Relaxed surfaces of HgSn7Al16O32 (Pm)

Miller indices refer to the conventional cell with roughly a = 10.1 Å, b = 8.3 Å, c = 9.3 Å, beta = 91.7°. A slab's termination, or an adsorbate's site, needn't be the most stable one. Unless it was free, the lattice is the bulk crystal's, which may come from another functional.

A (001) slab (32 Al, 2 Hg, 64 O and 14 Sn atoms), relaxed in r2SCAN with the first 56 atoms held:
112
Lattice="8.3296 0 0 0 10.1041 0 0 0 31.8343" pbc="T T F"
Al 1.617 2.732 11.828
Al 6.712 2.732 11.828
Al 1.62 7.798 11.818
Al 6.71 7.798 11.818
O 0 2.017 12.02
O 1.549 4.483 12.038
O 6.781 4.483 12.038
O 0 7.085 12.081
O 1.573 9.535 12.057
O 6.757 9.535 12.057
O 2.655 7.021 13.033
O 5.675 7.021 13.033
O 2.645 1.965 13.056
O 5.685 1.965 13.056
O 4.165 4.572 13.208
Al 2.496 0.221 13.33
Al 5.833 0.221 13.33
Al 2.521 5.268 13.28
Al 5.808 5.268 13.28
O 4.165 9.661 13.356
Sn 4.165 2.827 14.412
Sn 4.165 7.827 14.422
O 2.011 4.833 14.869
O 6.319 4.833 14.869
O 1.848 9.881 14.885
O 6.481 9.881 14.885
Sn 0 3.034 15.314
Hg 0 8.227 15.378
Al 1.599 0.396 16.511
Al 6.73 0.396 16.511
Al 1.626 5.411 16.456
Al 6.704 5.411 16.456
O 0 4.705 16.643
O 1.624 7.146 16.649
O 6.706 7.146 16.649
O 1.606 2.155 16.668
O 6.724 2.155 16.668
O 0 9.946 16.907
O 2.655 4.664 17.698
O 5.674 4.664 17.698
O 2.684 9.709 17.67
O 5.645 9.709 17.67
O 4.165 2.218 17.916
O 4.165 7.278 17.928
Al 2.511 7.962 17.934
Al 5.818 7.962 17.934
Al 2.525 2.918 17.959
Al 5.805 2.918 17.959
Sn 4.165 0.435 19.054
Sn 4.165 5.499 19.055
O 1.978 2.479 19.541
O 6.351 2.479 19.541
O 1.942 7.549 19.523
O 6.387 7.549 19.523
Sn 0 0.666 19.973
Sn 0 5.728 19.983
O 0 4.415 6.988
O 0 9.455 6.995
O 1.728 1.714 7.349
O 6.602 1.714 7.349
O 1.748 6.766 7.342
O 6.581 6.766 7.342
Al 1.447 0.075 7.448
Al 6.882 0.075 7.448
Al 1.45 5.131 7.445
Al 6.88 5.131 7.445
O 2.644 4.257 8.356
O 5.686 4.257 8.356
O 2.646 9.314 8.361
O 5.684 9.314 8.361
Al 2.516 2.509 8.633
Al 5.814 2.509 8.633
Al 2.516 7.567 8.635
Al 5.813 7.567 8.635
O 4.165 1.867 8.728
O 4.165 6.927 8.759
Sn 4.165 5.09 9.746
Sn 4.165 0.056 9.757
O 1.917 2.132 10.226
O 6.413 2.132 10.226
O 1.881 7.198 10.217
O 6.449 7.198 10.217
Sn 0 0.403 10.687
Sn 0 5.46 10.696
Al 1.627 3.043 21.147
Al 6.702 3.043 21.147
Al 1.624 8.077 21.151
Al 6.705 8.077 21.151
O 1.629 4.797 21.27
O 6.701 4.797 21.27
O 1.566 9.837 21.323
O 6.763 9.837 21.323
O 0 2.338 21.368
O 0 7.368 21.362
O 2.67 2.261 22.356
O 5.66 2.261 22.356
O 2.662 7.308 22.36
O 5.668 7.308 22.36
Al 2.53 0.506 22.595
Al 5.8 0.506 22.595
Al 2.461 5.566 22.644
Al 5.869 5.566 22.644
O 4.165 9.92 22.586
O 4.165 4.93 22.772
Sn 4.165 3.067 23.772
Sn 4.165 8.154 23.77
O 1.604 5.065 24.052
O 6.725 5.065 24.052
Hg 0 10.063 24.226
O 1.97 10.084 24.156
O 6.359 10.084 24.156
Sn 0 4.497 25.083

A (010) slab (32 Al, 2 Hg, 64 O and 14 Sn atoms), relaxed in r2SCAN with the first 48 atoms held:
112
Lattice="9.321 0 0 -0.3204 10.0991 0 0 0 29.4585" pbc="T T F"
O 6.467 0.774 12.877
Al 6.173 2.503 12.924
O 1.66 3.308 12.928
Al 1.412 5.036 12.931
O 6.287 5.824 12.854
Al 6.022 7.567 12.922
O 1.52 8.297 12.911
Al 1.308 10.05 12.904
O -0.017 0.519 13.153
O 4.544 2.996 13.247
O 9.128 5.564 13.315
O 4.402 8.064 13.283
Al 7.764 0.026 13.801
Al 2.97 2.533 13.816
Al 7.553 5.078 13.826
Al 2.835 7.575 13.829
O 7.225 8.372 13.95
O 2.762 0.779 13.989
O 7.363 3.318 13.959
O 2.63 5.822 13.96
O 7.769 0.69 15.47
Sn 8.776 2.557 15.47
O 2.942 3.217 15.47
Sn 4.012 5.031 15.47
O 7.459 5.772 15.47
Sn 8.608 7.554 15.47
O 2.77 8.274 15.47
Sn 3.85 10.092 15.47
O 2.762 0.779 16.95
O 7.363 3.318 16.98
O 2.63 5.822 16.979
O 7.225 8.372 16.989
Al 7.764 0.026 17.138
Al 2.97 2.533 17.123
Al 7.553 5.078 17.113
Al 2.835 7.575 17.11
O 9.128 5.564 17.624
O 4.544 2.996 17.692
O 4.402 8.064 17.656
O -0.017 0.519 17.786
Al 6.173 2.503 18.015
O 1.66 3.308 18.011
Al 1.412 5.036 18.008
Al 6.022 7.567 18.017
O 1.52 8.297 18.028
Al 1.308 10.05 18.035
O 6.467 0.774 18.062
O 6.287 5.824 18.085
Sn 3.818 0.146 6.813
Sn 3.667 5.194 6.807
O 2.86 8.431 7.139
O 7.477 0.686 7.211
O 3.092 3.365 7.161
O 7.196 5.733 7.189
Sn 8.573 7.178 7.293
Sn 8.813 2.152 7.363
O 2.772 0.885 8.542
O 2.629 5.924 8.551
Al 7.505 4.982 8.722
Al 2.905 7.693 8.718
O 7.317 8.264 8.737
Al 3.057 2.654 8.752
O 7.487 3.214 8.764
Al 7.381 10.028 8.755
O -0.176 5.651 9.004
O 0.006 0.605 9.144
O 4.462 7.999 9.406
O 4.61 2.931 9.48
Al 1.623 0.008 9.598
O 1.659 3.378 9.606
Al 1.407 5.114 9.577
O 1.533 8.354 9.642
Al 6.074 7.475 9.738
O 6.515 0.682 9.843
Al 6.238 2.419 9.755
O 6.346 5.731 9.844
O 1.885 0.505 11.25
Hg 0.47 2.267 11.284
O 6.47 3.214 11.335
Sn 4.958 4.78 11.28
O 1.498 5.733 11.252
Sn 0.229 7.448 11.316
O 6.235 8.269 11.322
Sn 4.785 9.834 11.276
Hg 9.169 1.986 19.516
Sn 9.091 7.11 19.545
Sn 4.449 4.487 19.599
Sn 4.321 9.546 19.6
O 1.925 0.587 19.694
O 6.413 3.192 19.686
O 1.556 5.8 19.658
O 6.155 8.29 19.688
O 4.114 2.557 20.848
O 1.246 2.995 20.879
O 8.668 5.079 20.866
O 3.954 7.595 20.901
O 8.536 10.075 20.875
Al 2.544 1.804 21.034
O 5.83 5.476 21.009
O 1.132 8.035 21.036
O 6.02 0.438 21.05
Al 7.144 4.34 21.144
Al 1.023 4.682 21.142
Al 2.411 6.864 21.141
Al 6.998 9.375 21.148
Al 5.792 2.134 21.216
Al 5.636 7.181 21.191
Al 0.909 9.747 21.197
O 2.127 5.514 22.142
O 2.223 0.602 22.209
O 6.832 3.046 22.209
O 6.703 8.053 22.187

A (20-1) slab (48 Al, 3 Hg, 96 O and 21 Sn atoms), relaxed in r2SCAN with the first 56 atoms held:
168
Lattice="8.3296 0 0 0 20.9206 0 0 0 26.6099" pbc="T T F"
Sn 4.165 20.163 11.64
Sn 4.165 4.514 11.661
Sn 4.165 9.735 11.682
Sn 4.165 14.979 11.673
O 1.624 17.87 12.046
O 6.706 17.87 12.046
O 1.573 2.126 12.086
O 6.757 2.126 12.086
O 1.606 7.421 12.108
O 6.724 7.421 12.108
O 1.549 12.603 12.077
O 6.781 12.603 12.077
Sn 0 3.8 12.285
Sn 0 9.026 12.277
Sn 0 14.256 12.299
Hg 0 19.494 12.431
O 4.165 6.338 12.732
O 4.165 11.602 12.688
O 4.165 16.791 12.745
O 4.165 1.026 12.788
Al 2.521 11.854 13.341
Al 5.808 11.854 13.341
Al 2.496 1.351 13.368
Al 5.833 1.351 13.368
Al 2.525 6.618 13.376
Al 5.805 6.618 13.376
Al 2.511 17.097 13.357
Al 5.818 17.097 13.357
O 1.978 5.01 13.704
O 6.351 5.01 13.704
O 2.011 10.24 13.676
O 6.319 10.24 13.676
O 1.942 15.494 13.711
O 6.387 15.494 13.711
O 1.848 20.685 13.68
O 6.481 20.685 13.68
O 0 3.335 14.372
O 0 8.602 14.368
O 0 13.748 14.414
O 0 18.913 14.657
O 2.645 2.389 14.797
O 5.685 2.389 14.797
O 2.655 7.644 14.812
O 5.674 7.644 14.812
O 2.655 12.871 14.79
O 5.675 12.871 14.79
O 2.684 18.126 14.793
O 5.645 18.126 14.793
Al 1.617 3.831 14.922
Al 6.712 3.831 14.922
Al 1.626 9.09 14.912
Al 6.704 9.09 14.912
Al 1.62 14.306 14.929
Al 6.71 14.306 14.929
Al 1.599 19.518 14.97
Al 6.73 19.518 14.97
O 1.94 5.302 7.547
O 6.39 5.302 7.547
Hg 0 5.389 7.491
Sn 0 1.102 7.58
Sn 0 11.609 7.618
Sn 0 16.811 7.578
O 1.464 15.501 7.734
O 6.866 15.501 7.734
O 1.463 20.704 7.701
O 6.867 20.704 7.701
O 1.495 10.35 7.758
O 6.835 10.35 7.758
Sn 4.165 7.294 7.937
Sn 4.165 12.534 7.935
Sn 4.165 17.765 7.913
Sn 4.165 2.061 8.014
O 4.165 9.511 8.126
O 4.165 14.711 8.143
O 4.165 19.914 8.113
O 4.165 4.134 8.233
Al 2.544 14.828 8.847
Al 5.785 14.828 8.847
Al 2.543 20.049 8.816
Al 5.786 20.049 8.816
Al 2.559 4.397 8.861
Al 5.77 4.397 8.861
Al 2.555 9.601 8.854
Al 5.775 9.601 8.854
O 2.364 2.665 9.251
O 5.966 2.665 9.251
O 2.521 7.901 9.316
O 5.808 7.901 9.316
O 2.498 13.105 9.279
O 5.832 13.105 9.279
O 2.498 18.324 9.251
O 5.832 18.324 9.251
O 0 1.277 9.845
O 0 11.935 9.786
O 0 17.145 9.78
O 0 6.648 9.932
O 2.626 0.088 10.321
O 5.704 0.088 10.321
O 2.608 15.783 10.345
O 5.722 15.783 10.345
Al 1.637 1.565 10.419
Al 6.693 1.565 10.419
O 2.6 5.329 10.362
O 5.73 5.329 10.362
Al 1.634 6.839 10.417
Al 6.696 6.839 10.417
O 2.617 10.559 10.355
O 5.713 10.559 10.355
Al 1.658 12.038 10.407
Al 6.672 12.038 10.407
Al 1.653 17.28 10.396
Al 6.677 17.28 10.396
Sn 4.165 1.446 16.061
Sn 4.165 6.731 16.118
Sn 4.165 17.297 16.19
Sn 4.165 12.139 16.308
Hg 0 11.703 16.372
Sn 0 16.734 16.45
O 1.518 15.013 16.536
O 6.811 15.013 16.536
Sn 0 1.234 16.605
O 1.697 4.285 16.573
O 6.632 4.285 16.573
O 1.629 20.241 16.571
O 6.701 20.241 16.571
O 1.463 9.192 16.662
O 6.867 9.192 16.662
Sn 0 7.37 16.927
O 4.165 14.092 17.132
O 4.165 19.056 17.344
O 4.165 2.994 17.442
O 4.165 8.4 17.456
Al 2.492 3.507 17.894
Al 5.838 3.507 17.894
Al 2.543 14.341 17.853
Al 5.787 14.341 17.853
Al 2.493 19.438 17.895
Al 5.836 19.438 17.895
O 2.128 12.659 18.045
O 6.201 12.659 18.045
Al 2.533 8.817 18.054
Al 5.796 8.817 18.054
O 1.762 17.83 18.057
O 6.567 17.83 18.057
O 1.605 1.947 18.164
O 6.724 1.947 18.164
O 1.72 7.297 18.486
O 6.609 7.297 18.486
Al 1.551 11.451 19.094
Al 6.779 11.451 19.094
O 2.459 10.047 19.215
O 5.871 10.047 19.215
O 2.447 15.326 19.247
O 5.883 15.326 19.247
O 2.53 4.514 19.287
O 5.8 4.514 19.287
Al 1.514 16.711 19.333
Al 6.815 16.711 19.333
O 2.444 20.364 19.34
O 5.886 20.364 19.34
Al 1.518 5.836 19.388
Al 6.811 5.836 19.388
Al 1.484 0.808 19.457
Al 6.846 0.808 19.457
O 0 11.605 19.736
O 0 5.757 20.106
O 0 16.777 20.076
O 0 0.841 20.263
